Relaxed surfaces of Ta6Ni11IrTe12 (Cm)

Miller indices refer to the conventional cell with roughly a = 17.8 Å, b = 3.6 Å, c = 19.4 Å, beta = 103.0°. A slab's termination, or an adsorbate's site, needn't be the most stable one. Unless it was free, the lattice is the bulk crystal's, which may come from another functional.

A (100) slab (2 Ir, 22 Ni, 12 Ta and 24 Te atoms), relaxed in r2SCAN+rVV10 with the first 24 atoms held:
60
Lattice="3.5505 0 0 0 19.3947 0 0 0 29.09" pbc="T T F"
Ni 0 14.468 11.328
Ni 0 16.964 11.283
Ni 0 1.593 11.408
Ni 0 4.108 11.371
Ni 0 8.044 11.358
Ni 0 10.548 11.358
Te 1.775 15.73 12.638
Te 1.775 2.843 12.699
Te 1.775 9.287 12.683
Te 0 18.949 12.843
Te 0 6.084 12.923
Te 0 12.525 12.909
Te 0 1.487 16.23
Te 1.775 4.977 16.167
Te 1.775 11.31 16.227
Te 1.775 17.703 16.187
Te 0 8.136 16.49
Te 0 14.525 16.46
Ni 1.775 0.305 17.684
Ir 1.775 2.865 17.741
Ni 1.775 6.864 17.809
Ni 1.775 9.368 17.805
Ni 1.775 13.275 17.787
Ni 1.775 15.777 17.782
Te 0 2.958 7.432
Te 0 9.281 7.502
Te 0 15.674 7.465
Te 1.775 18.832 7.515
Te 1.775 12.48 7.748
Te 1.775 6.096 7.781
Ir 0 0.84 9.017
Ni 0 17.669 8.972
Ni 0 4.827 9.098
Ni 0 7.337 9.086
Ni 0 11.239 9.078
Ni 0 13.745 9.063
Ta 1.775 15.705 9.727
Ta 1.775 2.861 9.765
Ta 1.775 9.292 9.767
Ta 1.775 18.96 10.56
Ta 1.775 6.086 10.678
Ta 1.775 12.505 10.652
Ta 0 17.735 18.45
Ta 0 4.893 18.491
Ta 0 11.32 18.49
Ta 0 1.592 19.29
Ta 0 8.115 19.402
Ta 0 14.535 19.374
Ni 1.775 16.502 20.048
Ni 1.775 19.008 19.996
Ni 1.775 3.625 20.125
Ni 1.775 6.14 20.08
Ni 1.775 10.07 20.081
Ni 1.775 12.582 20.068
Te 0 17.775 21.349
Te 0 4.884 21.408
Te 0 11.33 21.395
Te 1.775 1.592 21.577
Te 1.775 14.554 21.633
Te 1.775 8.103 21.654
